Relaxed structures: CaAg4P2

One point defect at a time was put into CaAg4P2: P vacancy; Ag vacancy (12-fold site); Ca interstitial. The perfect cell has 35 atoms. Its lattice was held, and the atoms relaxed.

CaAg4P2 (Cmmm), relaxed in PBEsol:
{"group": "Cmmm", "cell": {"a": 4.105, "b": 14.721, "c": 4.098}, "sites": [["Ag", "4i", 0, 0.3189, 0], ["Ag", "4j", 0, 0.179, 0.5], ["Ca", "2a", 0, 0, 0], ["P", "4j", 0, 0.4245, 0.5]]}

A neutral P vacancy in CaAg4P2 (Cmmm), 35-atom cell, relaxed in PBEsol:
34
Lattice="2.0528 -7.3607 4.0985 2.0528 7.3607 4.0985 -8.211 0 4.0985" pbc="T T T"
Ag 0.093 -2.612 2.031
P -1.937 -1.123 2.023
P -2.039 1.107 2.054
Ag 0.052 2.574 2.069
Ag -0.006 -4.673 4.128
Ag -2.053 -2.645 4.098
Ca -4.101 0.028 4.095
Ca -0.004 0.028 4.102
Ag -2.053 2.687 4.098
Ag 0.008 4.709 4.066
P 2.04 -1.099 6.069
P -6.158 0.785 6.148
P -2.066 1.107 6.143
Ag -4.158 2.574 6.128
Ag 0.015 2.656 6.133
Ag -2.026 4.745 6.142
Ag -2.068 -4.705 6.163
Ag -4.198 -2.612 6.166
Ag -0.027 -2.616 6.154
P -2.169 -1.123 6.174
P 2.073 1.149 6.155
Ag -6.158 2.614 8.142
Ca -6.148 -7.323 8.183
Ag -6.167 -2.651 8.164
Ag -2.061 -2.651 8.23
Ca -4.116 0.038 8.211
Ca 0 0.031 8.197
Ag -2.047 2.688 8.168
Ag -4.097 4.71 8.23
Ag -4.106 -4.747 8.252
Ag -4.105 -2.657 10.246
P -2.073 1.149 10.238
Ag -4.105 2.711 10.246
P -2.04 -1.099 10.325

A neutral P vacancy in CaAg4P2 (Cmmm), 35-atom cell, relaxed in r2SCAN:
34
Lattice="2.0636 -7.5531 4.1273 2.0636 7.5531 4.1273 -8.2545 0 4.1273" pbc="T T T"
Ag 0.106 -2.692 2.043
P -1.926 -1.134 2.029
P -2.052 1.095 2.067
Ag 0.053 2.643 2.095
Ag -2.064 -2.726 4.127
Ca -4.119 0.042 4.121
Ca -0.009 0.042 4.133
Ag -2.064 2.78 4.127
Ag 0.012 4.815 4.087
Ag -0.009 -4.776 4.166
P 2.04 -1.089 6.096
Ag -2.083 -4.805 6.206
Ag -4.233 -2.692 6.211
Ag -0.032 -2.699 6.202
P -2.202 -1.134 6.226
P -6.191 0.781 6.191
P -2.075 1.095 6.187
P 2.079 1.157 6.199
Ag -4.18 2.643 6.16
Ag 0.019 2.748 6.175
Ag -2.032 4.854 6.18
Ca -6.18 -7.503 8.236
Ag -6.199 -2.746 8.235
Ag -6.187 2.693 8.195
Ag -2.054 2.777 8.216
Ag -4.131 -4.86 8.314
Ag -2.075 -2.738 8.295
Ca -4.138 0.05 8.273
Ca 0 0.038 8.255
Ag -4.12 4.807 8.274
Ag -4.127 -2.742 10.318
P -2.079 1.157 10.31
Ag -4.127 2.799 10.318
P -2.04 -1.089 10.413

A neutral Ag vacancy (12-fold site) in CaAg4P2 (Cmmm), 35-atom cell, relaxed in PBEsol:
34
Lattice="2.0528 -7.3607 4.0985 2.0528 7.3607 4.0985 -8.211 0 4.0985" pbc="T T T"
Ag -0.007 -2.651 2.047
P -2.071 1.138 2.047
Ag 0.015 2.633 2.048
P -2.053 -1.082 2.054
Ag 0.044 -4.699 4.073
Ag -2.053 -2.685 4.098
Ag 2.054 -2.673 4.102
Ca -4.124 -0.004 4.095
Ca 0.018 -0.004 4.102
Ag -2.053 2.668 4.098
Ag 0.001 4.698 4.098
Ag -4.098 -2.651 6.15
Ag -0.007 -2.641 6.137
P -6.158 -1.189 6.148
P -2.052 -1.082 6.143
P -6.158 1.047 6.148
P -2.034 1.138 6.15
Ag -4.121 2.633 6.149
Ag 0.041 2.607 6.139
Ag -2.094 -4.754 6.156
P 2.037 -1.074 6.154
P 2.174 1.147 6.159
Ag -2.045 4.72 6.158
Ag -4.149 -4.706 8.175
Ag -2.054 -2.663 8.197
Ca -4.104 0.018 8.227
Ca 0 0.013 8.197
Ag -6.115 2.655 8.219
Ag -2.097 2.662 8.223
Ag -4.107 4.687 8.194
Ag -4.105 -2.634 10.246
P -2.037 -1.074 10.239
P -2.174 1.147 10.234
Ca -4.107 0.018 12.265

A neutral Ag vacancy (12-fold site) in CaAg4P2 (Cmmm), 35-atom cell, relaxed in r2SCAN:
34
Lattice="2.0636 -7.5531 4.1273 2.0636 7.5531 4.1273 -8.2545 0 4.1273" pbc="T T T"
Ag -0.014 -2.729 2.065
P -2.064 -1.064 2.069
P -2.075 1.15 2.062
Ag 0.024 2.718 2.058
Ag 0.055 -4.805 4.09
Ag -2.064 -2.781 4.127
Ag 2.066 -2.759 4.131
Ca -4.143 -0.002 4.124
Ca 0.016 -0.002 4.131
Ag -2.064 2.758 4.127
Ag -0.001 4.799 4.13
Ag -2.099 -4.861 6.199
Ag -4.113 -2.729 6.19
Ag -0.009 -2.724 6.177
P -6.191 -1.208 6.191
P -2.063 -1.064 6.185
P 2.044 -1.077 6.201
P -6.191 1.02 6.191
P 2.16 1.138 6.204
P -2.052 1.15 6.193
Ag -4.152 2.718 6.197
Ag 0.036 2.692 6.182
Ag -2.055 4.829 6.205
Ag -4.177 -4.807 8.221
Ag -2.062 -2.754 8.251
Ca -4.127 0.023 8.291
Ca 0 0.016 8.255
Ag -6.141 2.746 8.288
Ag -2.119 2.748 8.292
Ag -4.13 4.794 8.251
Ag -4.127 -2.721 10.318
P -2.044 -1.077 10.308
P -2.16 1.138 10.305
Ca -4.128 0.023 12.346

A neutral Ca interstitial in CaAg4P2 (Cmmm), 35-atom cell, relaxed in PBEsol:
36
Lattice="2.0528 -7.3607 4.0985 2.0528 7.3607 4.0985 -8.211 0 4.0985" pbc="T T T"
Ag 0.301 -2.318 1.672
P -1.972 -1.27 2.146
P -2.264 0.923 2.114
Ag 0.004 2.67 2.561
Ca -1.135 -3.763 3.466
Ca -0.115 -0.2 4.031
Ag -2.365 2.626 3.98
Ca -4.36 0.323 4.083
Ag 0.061 4.847 4.136
Ag 1.849 -2.614 4.163
Ag -3.059 -2.15 4.295
Ag 0.852 -5.182 4.427
Ag -0.188 2.275 5.477
Ag -2.002 4.586 5.957
Ag -2.225 -4.546 6.134
P -2.22 1.074 6.14
Ag -0.012 -2.676 6.209
P -2.012 -1.123 6.235
P 2.037 -1.057 6.17
P -6.01 -0.916 6.177
P 2.015 1.186 6.239
Ag -4.179 2.705 6.162
P -6.226 1.26 6.258
Ag -4.224 -2.579 6.593
Ca -5.938 7.243 8.018
Ag -2.002 2.588 8.108
Ag -3.808 4.738 8.123
Ca 0.018 0.02 8.201
Ag -4.358 -4.675 8.341
Ag -2.081 -2.612 8.272
Ca -4.13 0.08 8.276
Ag -6.009 2.802 8.273
Ag -4.093 -2.545 10.229
P -1.938 -1.016 10.221
P -2.108 1.228 10.22
Ag -4.108 2.761 10.212
